Relaxed structures from a DFT study of the gas-phase oxidative addition RhCl(CO)2 + HI → RhHClI(CO)2

They can include metastable forms and fragments. Learned potentials proposed many of the starting structures.

A free molecule (2 C, 1 Cl, 1 H, 1 I, 2 O and 1 Rh atoms, singlet), relaxed in ωB97X-D3(BJ):
8
pbc="F F F"
Rh -0.103 0.139 -0.169
C -1.05 -1.464 -0.758
O -1.588 -2.408 -1.057
C 0.918 1.63 0.572
O 1.512 2.466 1.038
Cl -2.045 0.981 0.74
H 0.336 -0.651 1.019
I 2.02 -0.693 -1.385

The products' complex (2 C, 1 Cl, 1 H, 1 I, 2 O and 1 Rh atoms, singlet), relaxed in ωB97X-D3(BJ):
8
pbc="F F F"
Rh 0.081 -0.359 0.239
C -1.541 0.702 0.452
O -2.456 1.338 0.632
C 0.382 -0.097 -1.63
O 0.575 0.077 -2.731
Cl -0.192 -0.822 2.463
I 2.257 -1.721 0.134
H 0.894 0.882 0.441
